Relaxed structures from a DFT study of interstitial H near the interface of pseudomorphic Al0.25Ga0.75N on GaN(0001)

They can include metastable forms and reference structures, such as a clean host or a free molecule. Learned potentials proposed many of the starting structures, and made any amorphous part.

A periodic cell (Al20Ga140HN160, charge +1), relaxed in r2SCAN:
321
Lattice="12.7344 0 0 0 11.0283 0 0 0 25.7721" pbc="T T T"
Ga 4.782 6.438 0.61
N 6.413 7.381 0.601
N 0 1.842 0.708
N 3.183 1.84 0.662
N 6.367 1.843 0.708
N 9.55 1.84 0.663
N 1.593 4.597 0.705
N 4.777 4.555 0.654
N 7.954 4.598 0.704
N 11.144 4.596 0.708
N 0.003 7.352 0.663
N 3.15 7.375 0.655
N 9.55 7.355 0.708
N 1.596 10.108 0.709
N 4.774 10.106 0.704
N 7.96 10.11 0.707
N 11.141 10.109 0.708
Ga 1.593 0.923 1.337
Ga 4.77 0.925 1.337
Ga 7.967 0.924 1.337
Ga 11.137 0.923 1.337
Ga 3.174 3.668 1.339
Ga 9.553 3.67 1.336
Ga 12.731 3.676 1.349
Ga 1.579 6.431 1.339
Ga 7.964 6.431 1.338
Ga 11.148 6.436 1.337
Ga 6.367 9.197 1.338
Ga 9.552 9.192 1.348
Ga 12.733 9.186 1.337
Ga 6.376 3.675 1.35
Ga 3.186 9.2 1.351
H 4.747 6.419 2.538
N 1.591 0.921 3.29
N 4.772 0.917 3.292
N 7.96 0.921 3.29
N 11.139 0.922 3.291
N 0.002 3.68 3.299
N 3.186 3.675 3.292
N 6.361 3.678 3.299
N 9.546 3.677 3.291
N 1.592 6.437 3.292
N 7.95 6.437 3.29
N 11.142 6.433 3.29
N -0.001 9.188 3.292
N 3.182 9.186 3.3
N 6.365 9.184 3.29
N 9.549 9.19 3.299
N 4.77 6.431 3.546
Ga 3.179 1.831 3.94
Ga 6.369 1.83 3.937
Ga 9.551 1.84 3.938
Ga 12.731 1.839 3.935
Ga 1.591 4.596 3.942
Ga 7.959 4.596 3.941
Ga 11.14 4.595 3.935
Ga 9.555 7.353 3.936
Ga 12.725 7.354 3.939
Ga 1.584 10.116 3.936
Ga 4.775 10.109 3.942
Ga 7.962 10.115 3.936
Ga 11.142 10.112 3.935
Ga 4.772 4.529 4.002
Ga 3.124 7.384 4.002
Ga 6.417 7.383 3.996
N 3.181 1.838 5.89
N 6.367 1.838 5.888
N 9.549 1.839 5.888
N 12.733 1.839 5.886
N 1.593 4.597 5.892
N 4.774 4.583 5.93
N 7.955 4.596 5.891
N 11.141 4.596 5.886
N 3.171 7.359 5.93
N 6.374 7.358 5.925
N 9.548 7.351 5.887
N 12.733 7.351 5.889
N 1.59 10.11 5.888
N 4.774 10.108 5.892
N 7.956 10.11 5.887
N 11.141 10.109 5.886
Ga 1.587 0.919 6.532
Ga 4.774 0.92 6.533
Ga 7.959 0.919 6.531
Ga 11.141 0.919 6.529
Ga 9.551 3.676 6.531
Ga 12.731 3.676 6.531
Ga 7.966 6.43 6.548
Ga 11.14 6.433 6.531
Ga 6.368 9.2 6.549
Ga 9.55 9.191 6.53
Ga 12.732 9.191 6.531
Ga 3.173 3.669 6.551
Ga 6.374 3.669 6.551
Ga 1.58 6.43 6.551
Ga 4.773 6.433 6.551
Ga 3.179 9.202 6.551
N 1.589 0.919 8.482
N 4.774 0.92 8.484
N 7.957 0.919 8.482
N 11.141 0.919 8.48
N 3.179 3.675 8.495
N 6.369 3.675 8.497
N 9.549 3.677 8.481
N 12.732 3.677 8.484
N 1.587 6.432 8.495
N 4.773 6.433 8.494
N 7.96 6.432 8.493
N 11.14 6.434 8.482
N 3.182 9.194 8.497
N 6.365 9.194 8.493
N 9.549 9.19 8.483
N 12.733 9.19 8.481
Ga 3.181 1.835 9.127
Ga 6.367 1.834 9.129
Ga 9.55 1.839 9.12
Ga 12.732 1.837 9.122
Ga 1.588 4.594 9.132
Ga 4.773 4.594 9.131
Ga 7.962 4.595 9.132
Ga 11.14 4.596 9.123
Ga 3.18 7.352 9.131
Ga 6.367 7.354 9.128
Ga 9.552 7.352 9.127
Ga 12.73 7.354 9.126
Ga 1.586 10.112 9.128
Ga 4.775 10.114 9.133
Ga 7.959 10.112 9.127
Ga 11.142 10.111 9.121
N -0.001 1.836 11.075
N 3.183 1.837 11.075
N 6.366 1.835 11.08
N 9.55 1.839 11.07
N 1.592 4.596 11.082
N 4.772 4.596 11.082
N 7.961 4.597 11.082
N 11.139 4.597 11.076
N 3.182 7.35 11.082
N 6.366 7.353 11.076
N 9.55 7.351 11.079
N 12.732 7.353 11.074
N 1.587 10.112 11.079
N 4.777 10.112 11.083
N 7.956 10.111 11.079
N 11.144 10.111 11.075
Ga 1.591 0.921 11.718
Ga 4.773 0.921 11.721
Ga 7.96 0.921 11.717
Ga 11.14 0.92 11.714
Ga 3.182 3.674 11.719
Ga 6.366 3.676 11.708
Ga 9.55 3.674 11.717
Ga 12.732 3.676 11.706
Ga 1.588 6.435 11.719
Ga 4.776 6.435 11.72
Ga 7.957 6.435 11.719
Ga 11.143 6.434 11.717
Ga 3.182 9.191 11.708
Ga 6.367 9.189 11.719
Ga 9.55 9.191 11.706
Ga 12.732 9.19 11.717
N 1.622 0.938 13.675
N 4.743 0.937 13.678
N 7.989 0.938 13.675
N 11.11 0.938 13.672
N 3.183 3.641 13.677
N 9.549 3.641 13.675
N -0.001 3.677 13.651
N 6.366 3.677 13.653
N 1.56 6.452 13.677
N 4.805 6.452 13.678
N 7.927 6.452 13.677
N 11.172 6.452 13.675
N 3.182 9.191 13.653
N 6.366 9.155 13.677
N 9.55 9.191 13.651
N 12.733 9.155 13.675
Al 3.182 1.839 14.278
Ga 6.367 1.84 14.29
Al 9.55 1.839 14.275
Ga 12.733 1.839 14.288
Ga 1.59 4.596 14.29
Ga 4.775 4.596 14.291
Ga 7.958 4.596 14.29
Ga 11.142 4.596 14.288
Al -0.001 7.353 14.277
Ga 3.183 7.353 14.291
Al 6.366 7.353 14.279
Ga 9.55 7.353 14.289
Ga 1.591 10.11 14.289
Ga 4.774 10.109 14.291
Ga 7.958 10.11 14.289
Ga 11.141 10.111 14.287
N 3.182 1.84 16.171
N 9.551 1.839 16.169
N 6.367 1.876 16.246
N 12.733 1.874 16.244
N 1.56 4.578 16.248
N 4.805 4.579 16.249
N 7.927 4.578 16.248
N 11.173 4.578 16.244
N 0 7.353 16.171
N 3.184 7.388 16.249
N 6.366 7.352 16.174
N 9.55 7.389 16.246
N 1.622 10.092 16.246
N 4.744 10.091 16.248
N 7.989 10.092 16.246
N 11.111 10.093 16.243
Ga 1.596 0.924 16.843
Ga 4.769 0.924 16.842
Ga 7.966 0.924 16.843
Ga 11.136 0.923 16.844
Ga 3.183 3.67 16.846
Al 6.366 3.677 16.843
Ga 9.551 3.669 16.843
Al 12.732 3.676 16.839
Ga 1.585 6.438 16.846
Ga 4.781 6.438 16.849
Ga 7.952 6.438 16.847
Ga 11.148 6.437 16.842
Al 3.182 9.19 16.843
Ga 6.367 9.183 16.847
Al 9.551 9.192 16.839
Ga 12.732 9.185 16.843
N 6.364 3.678 18.739
N 12.732 3.676 18.732
N 3.182 9.189 18.739
N 9.552 9.192 18.731
N 1.623 0.94 18.801
N 4.742 0.939 18.799
N 7.993 0.94 18.801
N 11.109 0.939 18.803
N 3.185 3.639 18.809
N 9.552 3.638 18.801
N 1.559 6.455 18.808
N 4.808 6.453 18.814
N 7.924 6.455 18.808
N 11.175 6.452 18.8
N 6.368 9.151 18.809
N 12.732 9.154 18.801
Al 3.182 1.836 19.397
Ga 6.368 1.841 19.397
Al 9.552 1.839 19.401
Ga 12.732 1.845 19.402
Ga 1.581 4.591 19.395
Ga 4.78 4.594 19.407
Ga 7.957 4.591 19.395
Ga 11.147 4.593 19.401
Ga 3.183 7.359 19.407
Al 6.367 7.353 19.409
Ga 9.554 7.362 19.397
Al 12.731 7.355 19.397
Ga 1.592 10.109 19.397
Ga 4.769 10.11 19.395
Ga 7.969 10.109 19.397
Ga 11.137 10.108 19.402
N 3.181 1.833 21.288
N 9.553 1.839 21.293
N 6.364 7.352 21.313
N 12.729 7.356 21.288
N 6.368 1.872 21.357
N 12.732 1.877 21.363
N 1.552 4.574 21.356
N 4.807 4.579 21.385
N 7.932 4.574 21.355
N 11.175 4.578 21.362
N 3.185 7.389 21.384
N 9.555 7.394 21.357
N 1.619 10.093 21.357
N 4.742 10.097 21.355
N 7.998 10.094 21.357
N 11.11 10.092 21.364
Ga 3.167 3.659 21.942
Al 6.381 3.668 21.946
Ga 1.568 6.431 21.942
Ga 7.97 6.431 21.943
Al 3.18 9.208 21.946
Ga 6.37 9.203 21.942
Ga 1.592 0.923 21.961
Ga 4.769 0.927 21.96
Ga 7.97 0.924 21.96
Ga 11.136 0.923 21.964
Ga 9.555 3.667 21.962
Al 12.729 3.674 21.963
Ga 4.781 6.438 21.968
Ga 11.148 6.437 21.961
Al 9.553 9.192 21.963
Ga 12.732 9.185 21.962
N 6.391 3.659 23.84
N 3.178 9.222 23.84
N 1.619 0.941 23.922
N 4.74 0.944 23.922
N 8 0.942 23.921
N 11.108 0.94 23.924
N 3.161 3.618 23.902
N 9.553 3.636 23.923
N 12.731 3.677 23.86
N 1.53 6.444 23.902
N 7.95 6.446 23.899
N 11.176 6.452 23.921
N -0.001 9.149 23.924
N 6.374 9.179 23.9
N 9.552 9.191 23.86
N 4.811 6.455 24.013
Ga 4.779 4.497 24.44
Ga 3.099 7.406 24.44
Al 3.175 1.826 24.534
Ga 6.376 1.829 24.526
Al 9.555 1.84 24.535
Ga 12.729 1.845 24.527
Ga 1.578 4.589 24.522
Ga 7.965 4.592 24.52
Ga 11.145 4.594 24.526
Al 6.442 7.397 24.455
Ga 9.564 7.36 24.525
Al 12.72 7.354 24.534
Ga 1.582 10.12 24.527
Ga 4.774 10.116 24.52
Ga 7.975 10.119 24.525
Ga 11.139 10.11 24.527

A periodic cell (Al20Ga140HN160, charge +1), relaxed in r2SCAN:
321
Lattice="12.7344 0 0 0 11.0283 0 0 0 25.7721" pbc="T T T"
N 3.181 1.842 0.661
N 6.365 1.845 0.709
N 9.547 1.841 0.663
N 12.728 1.844 0.706
N 1.585 4.595 0.707
N 4.771 4.598 0.71
N 7.954 4.599 0.709
N 11.139 4.596 0.708
N 3.171 7.357 0.7
N 6.356 7.359 0.669
N 9.543 7.356 0.708
N 12.727 7.352 0.661
N 1.556 10.129 0.686
N 4.766 10.118 0.701
N 7.954 10.113 0.71
N 11.131 10.11 0.707
Ga 3.139 9.217 1.191
Ga 1.591 0.939 1.316
Ga 4.77 0.934 1.324
Ga 7.963 0.928 1.331
Ga 11.132 0.924 1.327
Ga 3.178 3.675 1.329
Ga 6.366 3.682 1.339
Ga 9.546 3.673 1.33
Ga 12.726 3.679 1.338
Ga 1.574 6.433 1.323
Ga 4.772 6.434 1.324
Ga 7.948 6.439 1.331
Ga 11.137 6.435 1.328
Ga 6.366 9.193 1.325
Ga 9.543 9.19 1.339
Ga 12.715 9.18 1.315
H 4.146 8.631 2.928
N 1.617 0.903 3.28
N 7.964 0.921 3.29
N 11.146 0.912 3.286
N 4.784 0.955 3.288
N 3.181 3.678 3.289
N 6.371 3.69 3.294
N 9.549 3.673 3.289
N 12.729 3.661 3.293
N 1.562 6.411 3.287
N 4.759 6.445 3.296
N 7.948 6.442 3.291
N 11.137 6.43 3.288
N 3.3 9.125 3.251
N 0.024 9.175 3.28
N 6.356 9.199 3.297
N 9.558 9.187 3.294
Ga 9.556 1.838 3.932
Ga 12.732 1.83 3.928
Ga 3.19 1.853 3.94
Ga 6.39 1.863 3.933
Ga 1.577 4.569 3.934
Ga 4.78 4.59 3.931
Ga 7.965 4.603 3.931
Ga 11.138 4.589 3.93
Ga 9.547 7.348 3.931
Ga 12.717 7.338 3.939
Ga 6.368 7.353 3.948
Ga 1.538 10.138 3.943
Ga 7.974 10.112 3.93
Ga 11.143 10.107 3.928
Ga 3.128 7.22 4.009
Ga 4.866 10.222 4.008
N 0.01 1.827 5.879
N 3.19 1.838 5.888
N 6.373 1.84 5.886
N 9.557 1.835 5.884
N 1.592 4.59 5.886
N 4.777 4.595 5.884
N 7.963 4.596 5.884
N 11.146 4.59 5.883
N 0.001 7.346 5.887
N 3.178 7.338 5.916
N 6.366 7.353 5.894
N 9.552 7.35 5.883
N 1.615 10.095 5.863
N 4.786 10.12 5.915
N 7.965 10.108 5.883
N 11.155 10.104 5.878
Ga 1.601 0.919 6.529
Ga 7.966 0.919 6.529
Ga 11.147 0.914 6.526
Ga -0.001 3.668 6.529
Ga 3.185 3.678 6.533
Ga 6.374 3.679 6.531
Ga 9.553 3.674 6.527
Ga 4.787 6.423 6.545
Ga 7.964 6.431 6.531
Ga 11.139 6.426 6.529
Ga 0.003 9.18 6.528
Ga 3.196 9.184 6.539
Ga 6.386 9.187 6.544
Ga 9.558 9.187 6.527
Ga 4.784 0.939 6.552
Ga 1.576 6.418 6.553
N 1.596 0.913 8.473
N 4.779 0.921 8.49
N 7.962 0.918 8.478
N 11.146 0.916 8.474
N 0.002 3.671 8.479
N 3.185 3.675 8.48
N 6.369 3.676 8.482
N 9.553 3.675 8.476
N 1.591 6.428 8.49
N 4.778 6.431 8.487
N 7.961 6.432 8.479
N 11.144 6.431 8.478
N 0.008 9.189 8.473
N 3.188 9.188 8.481
N 6.372 9.189 8.486
N 9.556 9.189 8.478
Ga 0.002 1.832 9.12
Ga 3.184 1.838 9.125
Ga 6.375 1.838 9.128
Ga 9.555 1.837 9.118
Ga 1.593 4.589 9.128
Ga 4.777 4.592 9.128
Ga 7.964 4.595 9.123
Ga 11.143 4.593 9.121
Ga 3.185 7.347 9.128
Ga 6.372 7.35 9.127
Ga 9.553 7.35 9.122
Ga 12.733 7.351 9.124
Ga 1.595 10.107 9.126
Ga 4.782 10.11 9.128
Ga 7.965 10.11 9.125
Ga 11.148 10.108 9.12
N 0.003 1.833 11.071
N 3.184 1.837 11.07
N 6.37 1.835 11.076
N 9.553 1.837 11.066
N 1.595 4.594 11.076
N 4.774 4.595 11.076
N 7.963 4.596 11.073
N 11.142 4.595 11.072
N 3.185 7.349 11.076
N 9.552 7.349 11.072
N 0 7.352 11.069
N 6.369 7.351 11.072
N 1.592 10.109 11.073
N 4.779 10.11 11.075
N 7.96 10.11 11.074
N 11.148 10.109 11.07
Ga 1.594 0.919 11.718
Ga 4.776 0.92 11.718
Ga 7.964 0.919 11.717
Ga 11.143 0.918 11.715
Ga 0 3.674 11.705
Ga 3.184 3.673 11.72
Ga 6.369 3.676 11.707
Ga 9.552 3.673 11.715
Ga 1.59 6.433 11.717
Ga 4.778 6.433 11.719
Ga 7.96 6.433 11.717
Ga 11.144 6.433 11.716
Ga 0.001 9.188 11.718
Ga 3.185 9.189 11.708
Ga 6.37 9.188 11.718
Ga 9.553 9.189 11.705
N -0.001 3.675 13.649
N 9.551 9.19 13.648
N 1.623 0.936 13.673
N 4.744 0.937 13.673
N 7.99 0.937 13.672
N 11.112 0.936 13.671
N 3.183 3.64 13.674
N 9.551 3.64 13.671
N 6.367 3.676 13.65
N 1.56 6.451 13.673
N 4.806 6.451 13.674
N 7.928 6.451 13.673
N 11.173 6.451 13.672
N 0 9.155 13.673
N 3.183 9.19 13.65
N 6.367 9.155 13.673
Ga -0.001 1.838 14.291
Al 3.184 1.838 14.279
Ga 6.367 1.838 14.291
Al 9.551 1.838 14.277
Ga 1.591 4.595 14.291
Ga 4.776 4.595 14.292
Ga 7.959 4.595 14.291
Ga 11.142 4.595 14.29
Al -0.001 7.352 14.278
Ga 3.183 7.352 14.292
Al 6.367 7.352 14.278
Ga 9.551 7.353 14.29
Ga 1.592 10.109 14.292
Ga 4.775 10.109 14.292
Ga 7.96 10.109 14.291
Ga 11.142 10.109 14.291
N 3.182 1.838 16.171
N 9.55 1.839 16.169
N 6.366 1.874 16.245
N 12.733 1.874 16.245
N 1.559 4.578 16.245
N 4.805 4.578 16.246
N 7.927 4.578 16.245
N 11.172 4.578 16.244
N 3.182 7.389 16.246
N 6.366 7.353 16.171
N 9.549 7.389 16.245
N 12.733 7.353 16.17
N 1.621 10.092 16.246
N 4.743 10.092 16.246
N 7.988 10.092 16.245
N 11.11 10.092 16.245
Ga 1.596 0.923 16.849
Ga 4.768 0.923 16.849
Ga 7.964 0.923 16.848
Ga 11.134 0.923 16.848
Ga 3.182 3.67 16.848
Al 6.366 3.677 16.845
Ga 9.549 3.67 16.848
Al 12.732 3.677 16.844
Ga 1.584 6.437 16.849
Ga 4.78 6.438 16.849
Ga 7.951 6.437 16.848
Ga 11.147 6.437 16.848
Al 3.182 9.191 16.845
Ga 6.366 9.184 16.849
Al 9.549 9.191 16.844
Ga 12.732 9.184 16.849
N 6.364 3.678 18.736
N 12.731 3.678 18.735
N 3.18 9.192 18.738
N 9.547 9.191 18.736
N 1.622 0.94 18.806
N 4.74 0.939 18.806
N 7.989 0.94 18.805
N 11.106 0.94 18.805
N 3.181 3.64 18.805
N 9.547 3.639 18.805
N 1.556 6.454 18.806
N 4.805 6.454 18.807
N 7.923 6.454 18.805
N 11.172 6.454 18.805
N 6.364 9.154 18.806
N 12.731 9.154 18.806
Al 3.181 1.84 19.404
Ga 6.365 1.847 19.406
Al 9.548 1.84 19.406
Ga 12.73 1.847 19.405
Ga 1.583 4.593 19.405
Ga 4.778 4.593 19.406
Ga 7.951 4.594 19.407
Ga 11.145 4.593 19.406
Ga 3.181 7.36 19.407
Al 6.365 7.354 19.406
Ga 9.547 7.36 19.406
Al 12.73 7.353 19.404
Ga 1.594 10.108 19.406
Ga 4.767 10.108 19.407
Ga 7.962 10.108 19.406
Ga 11.133 10.108 19.405
N 3.18 1.842 21.295
N 9.547 1.841 21.297
N 6.364 7.354 21.297
N 12.729 7.353 21.295
N 6.365 1.879 21.367
N 12.729 1.879 21.365
N 1.554 4.577 21.366
N 4.805 4.578 21.367
N 7.922 4.579 21.367
N 11.17 4.578 21.366
N 3.179 7.392 21.369
N 9.546 7.392 21.367
N 1.619 10.093 21.369
N 4.738 10.093 21.37
N 7.987 10.093 21.367
N 11.103 10.093 21.366
Ga 1.593 0.929 21.958
Ga 4.766 0.928 21.961
Ga 7.962 0.925 21.965
Ga 11.131 0.925 21.964
Ga 3.18 3.672 21.964
Al 6.364 3.679 21.967
Ga 9.546 3.671 21.966
Al 12.729 3.679 21.965
Ga 1.579 6.437 21.96
Ga 4.779 6.438 21.963
Ga 7.949 6.439 21.966
Ga 11.142 6.438 21.964
Al 3.179 9.193 21.966
Ga 6.365 9.184 21.963
Al 9.545 9.192 21.966
Ga 12.725 9.183 21.958
N 1.621 0.949 23.92
N 4.737 0.947 23.923
N 7.989 0.942 23.927
N 11.102 0.941 23.926
N 3.179 3.64 23.926
N 9.545 3.639 23.926
N 6.363 3.68 23.864
N 12.728 3.68 23.862
N 1.548 6.453 23.923
N 4.806 6.455 23.926
N 7.917 6.457 23.928
N 11.17 6.455 23.925
N 3.176 9.194 23.869
N 6.364 9.152 23.926
N 9.543 9.192 23.863
N 12.722 9.15 23.92
Al 3.18 1.844 24.528
Ga 6.366 1.848 24.522
Al 9.546 1.842 24.533
Ga 12.726 1.848 24.519
Ga 1.582 4.593 24.52
Ga 4.775 4.594 24.521
Ga 7.952 4.597 24.523
Ga 11.139 4.596 24.522
Ga 3.176 7.348 24.504
Al 6.362 7.355 24.534
Ga 9.544 7.358 24.523
Al 12.725 7.352 24.528
Ga 1.574 10.119 24.489
Ga 4.776 10.118 24.504
Ga 7.959 10.112 24.522
Ga 11.129 10.11 24.519

A periodic cell (Al20Ga140HN160, net moment 1 μB), relaxed in r2SCAN:
321
Lattice="12.7344 0 0 0 11.0283 0 0 0 25.7721" pbc="T T T"
N 6.365 7.294 0.597
Ga 6.365 9.18 0.631
N 3.183 1.836 0.66
N 6.365 1.835 0.703
N 9.547 1.836 0.661
N 12.732 1.838 0.707
N 1.588 4.594 0.707
N 4.774 4.592 0.706
N 7.956 4.592 0.706
N 11.142 4.594 0.707
N 3.185 7.354 0.703
N 9.545 7.354 0.703
N 12.732 7.352 0.661
N 1.593 10.106 0.708
N 4.735 10.127 0.652
N 7.994 10.127 0.652
N 11.137 10.105 0.708
Ga 1.593 0.921 1.338
Ga 4.769 0.93 1.339
Ga 7.961 0.93 1.34
Ga 11.136 0.921 1.338
Ga 3.178 3.669 1.337
Ga 6.365 3.676 1.349
Ga 9.552 3.669 1.337
Ga 12.732 3.675 1.35
Ga 1.582 6.434 1.337
Ga 4.768 6.429 1.338
Ga 7.962 6.429 1.338
Ga 11.148 6.434 1.337
Ga 12.732 9.182 1.338
Ga 3.175 9.182 1.352
Ga 9.555 9.182 1.352
H 6.366 9.222 2.545
N 1.592 0.919 3.292
N 4.771 0.916 3.293
N 7.96 0.916 3.293
N 11.139 0.919 3.292
N 3.181 3.675 3.291
N 6.365 3.672 3.299
N 9.55 3.675 3.291
N 12.732 3.677 3.299
N 1.591 6.437 3.291
N 4.78 6.436 3.291
N 7.951 6.436 3.291
N 11.139 6.437 3.291
N 3.186 9.192 3.3
N 9.544 9.192 3.3
N 12.732 9.186 3.291
N 6.365 9.195 3.555
Ga 3.176 1.844 3.941
Ga 6.365 1.836 3.943
Ga 9.555 1.844 3.941
Ga 12.732 1.839 3.936
Ga 1.589 4.597 3.936
Ga 4.77 4.589 3.937
Ga 7.96 4.589 3.937
Ga 11.141 4.597 3.936
Ga 3.181 7.351 3.942
Ga 9.549 7.351 3.942
Ga 12.732 7.351 3.94
Ga 1.582 10.111 3.937
Ga 11.148 10.111 3.937
Ga 6.365 7.291 3.999
Ga 4.716 10.144 4.005
Ga 8.014 10.144 4.005
N 3.181 1.839 5.892
N 6.365 1.837 5.895
N 9.548 1.839 5.892
N 12.732 1.838 5.889
N 1.589 4.596 5.888
N 4.772 4.596 5.89
N 7.957 4.596 5.89
N 11.14 4.596 5.888
N 6.365 7.342 5.929
N 3.183 7.353 5.894
N 9.546 7.353 5.894
N 12.732 7.353 5.891
N 1.589 10.109 5.89
N 4.762 10.117 5.934
N 7.968 10.117 5.934
N 11.14 10.109 5.89
Ga 1.588 0.919 6.532
Ga 11.141 0.919 6.532
Ga 3.179 3.678 6.532
Ga 6.365 3.678 6.534
Ga 9.551 3.678 6.532
Ga 12.732 3.676 6.53
Ga 1.588 6.432 6.532
Ga 11.141 6.432 6.532
Ga 12.732 9.19 6.532
Ga 4.771 0.931 6.553
Ga 7.959 0.931 6.553
Ga 4.765 6.427 6.55
Ga 7.965 6.427 6.55
Ga 3.17 9.187 6.552
Ga 6.365 9.192 6.552
Ga 9.559 9.187 6.552
N 1.59 0.918 8.485
N 4.774 0.923 8.498
N 7.957 0.923 8.499
N 11.14 0.918 8.485
N 3.181 3.676 8.485
N 6.365 3.677 8.489
N 9.549 3.676 8.485
N 12.732 3.676 8.485
N 1.59 6.433 8.485
N 4.77 6.431 8.497
N 7.96 6.431 8.497
N 11.141 6.433 8.485
N 3.179 9.188 8.5
N 6.365 9.191 8.498
N 9.552 9.188 8.5
N 12.732 9.191 8.485
Ga 3.178 1.84 9.126
Ga 6.365 1.841 9.134
Ga 9.552 1.84 9.127
Ga 12.732 1.837 9.122
Ga 1.59 4.596 9.123
Ga 4.771 4.593 9.129
Ga 7.959 4.593 9.129
Ga 11.14 4.596 9.123
Ga 3.178 7.349 9.133
Ga 9.552 7.349 9.133
Ga 6.365 7.35 9.129
Ga 12.732 7.352 9.122
Ga 1.586 10.111 9.129
Ga 4.773 10.111 9.131
Ga 7.958 10.111 9.131
Ga 11.145 10.111 9.129
N 3.18 1.838 11.077
N 6.365 1.836 11.086
N 9.55 1.838 11.077
N 12.732 1.835 11.078
N 1.592 4.597 11.078
N 4.771 4.595 11.083
N 7.959 4.595 11.083
N 11.138 4.597 11.078
N 3.18 7.349 11.085
N 9.549 7.349 11.085
N 6.365 7.352 11.079
N 12.732 7.352 11.074
N 1.586 10.111 11.082
N 4.775 10.111 11.084
N 7.955 10.111 11.084
N 11.143 10.111 11.082
Ga 1.59 0.92 11.717
Ga 4.771 0.92 11.719
Ga 7.959 0.92 11.719
Ga 11.14 0.92 11.718
Ga 3.18 3.674 11.718
Ga 6.365 3.676 11.71
Ga 9.55 3.674 11.718
Ga 12.732 3.676 11.703
Ga 1.587 6.433 11.717
Ga 4.774 6.433 11.719
Ga 7.955 6.433 11.719
Ga 11.143 6.433 11.717
Ga 3.18 9.19 11.708
Ga 6.365 9.188 11.72
Ga 9.549 9.19 11.708
Ga 12.732 9.188 11.718
N 12.732 3.676 13.65
N 1.621 0.937 13.677
N 4.742 0.936 13.679
N 7.988 0.936 13.679
N 11.11 0.937 13.677
N 3.181 3.64 13.677
N 9.549 3.64 13.677
N 6.365 3.676 13.656
N 1.559 6.45 13.677
N 4.804 6.451 13.679
N 7.926 6.451 13.679
N 11.172 6.451 13.677
N 3.182 9.19 13.655
N 6.365 9.154 13.679
N 9.549 9.19 13.655
N 12.732 9.154 13.677
Al 3.181 1.838 14.277
Ga 6.365 1.837 14.29
Al 9.549 1.838 14.277
Ga 12.732 1.839 14.287
Ga 1.589 4.594 14.287
Ga 4.773 4.595 14.289
Ga 7.957 4.595 14.29
Ga 11.142 4.594 14.287
Ga 3.181 7.352 14.29
Al 6.365 7.352 14.279
Ga 9.549 7.352 14.29
Al 12.732 7.352 14.276
Ga 1.59 10.109 14.289
Ga 4.773 10.108 14.291
Ga 7.957 10.108 14.29
Ga 11.14 10.109 14.289
N 3.182 1.837 16.171
N 9.548 1.837 16.171
N 6.365 1.872 16.248
N 12.732 1.874 16.244
N 1.558 4.576 16.244
N 4.804 4.577 16.246
N 7.926 4.577 16.246
N 11.172 4.576 16.244
N 3.182 7.388 16.248
N 6.365 7.353 16.173
N 9.548 7.388 16.248
N 12.732 7.351 16.169
N 1.621 10.091 16.246
N 4.743 10.09 16.249
N 7.987 10.09 16.249
N 11.109 10.09 16.246
Ga 1.594 0.922 16.842
Ga 4.766 0.921 16.846
Ga 7.964 0.921 16.846
Ga 11.136 0.922 16.842
Ga 3.18 3.669 16.842
Al 6.365 3.676 16.838
Ga 9.55 3.669 16.842
Al 12.732 3.675 16.84
Ga 1.582 6.435 16.842
Ga 4.78 6.436 16.846
Ga 7.95 6.436 16.846
Ga 11.148 6.435 16.842
Al 3.181 9.19 16.842
Ga 6.365 9.182 16.848
Al 9.548 9.19 16.842
Ga 12.732 9.182 16.842
N 6.365 3.676 18.728
N 12.732 3.675 18.732
N 3.183 9.191 18.737
N 9.547 9.191 18.737
N 1.621 0.938 18.799
N 4.739 0.935 18.807
N 7.991 0.935 18.807
N 11.109 0.938 18.799
N 3.18 3.637 18.799
N 9.55 3.637 18.799
N 1.555 6.45 18.8
N 4.808 6.452 18.807
N 7.922 6.452 18.807
N 11.175 6.45 18.799
N 12.732 9.15 18.799
N 6.365 9.151 18.811
Al 3.177 1.838 19.397
Ga 6.365 1.846 19.394
Al 9.553 1.839 19.397
Ga 12.732 1.845 19.402
Ga 1.583 4.591 19.401
Ga 4.778 4.587 19.396
Ga 7.952 4.587 19.396
Ga 11.147 4.591 19.401
Ga 3.178 7.356 19.395
Al 6.365 7.352 19.407
Ga 9.553 7.356 19.395
Al 12.732 7.351 19.4
Ga 1.592 10.107 19.397
Ga 4.768 10.104 19.406
Ga 7.962 10.104 19.406
Ga 11.138 10.107 19.397
N 3.175 1.84 21.285
N 9.555 1.84 21.285
N 6.365 7.354 21.308
N 12.732 7.352 21.29
N 6.365 1.881 21.352
N 12.732 1.876 21.362
N 1.555 4.575 21.361
N 4.804 4.569 21.355
N 7.926 4.569 21.355
N 11.175 4.575 21.361
N 3.175 7.386 21.352
N 9.555 7.386 21.352
N 1.618 10.092 21.355
N 4.742 10.088 21.38
N 7.988 10.088 21.38
N 11.112 10.092 21.355
Ga 4.764 0.939 21.942
Ga 7.966 0.939 21.942
Ga 4.764 6.426 21.942
Ga 7.965 6.425 21.942
Al 3.166 9.183 21.945
Al 9.563 9.183 21.945
Ga 1.593 0.922 21.962
Ga 11.137 0.922 21.962
Ga 3.176 3.668 21.961
Al 6.365 3.678 21.96
Ga 9.553 3.668 21.961
Al 12.732 3.674 21.965
Ga 1.578 6.433 21.962
Ga 11.152 6.434 21.962
Ga 6.365 9.181 21.968
Ga 12.732 9.181 21.96
N 3.154 9.178 23.836
N 9.576 9.178 23.836
N 1.624 0.936 23.921
N 11.107 0.936 23.922
N 4.732 0.966 23.899
N 7.998 0.966 23.899
N 3.174 3.636 23.919
N 9.556 3.636 23.919
N 6.365 3.677 23.855
N 12.732 3.674 23.858
N 4.788 6.434 23.896
N 7.942 6.434 23.896
N 1.552 6.452 23.92
N 11.178 6.452 23.92
N 12.732 9.146 23.919
N 6.365 9.147 24.003
Ga 4.689 10.152 24.441
Ga 8.041 10.152 24.441
Al 3.17 1.847 24.534
Ga 6.365 1.849 24.522
Al 9.56 1.847 24.534
Ga 12.732 1.843 24.528
Ga 1.581 4.593 24.527
Ga 4.769 4.579 24.525
Ga 7.961 4.579 24.525
Ga 11.149 4.593 24.527
Ga 3.174 7.349 24.521
Al 6.365 7.266 24.454
Ga 9.556 7.349 24.521
Al 12.732 7.35 24.535
Ga 1.579 10.107 24.527
Ga 11.151 10.107 24.527
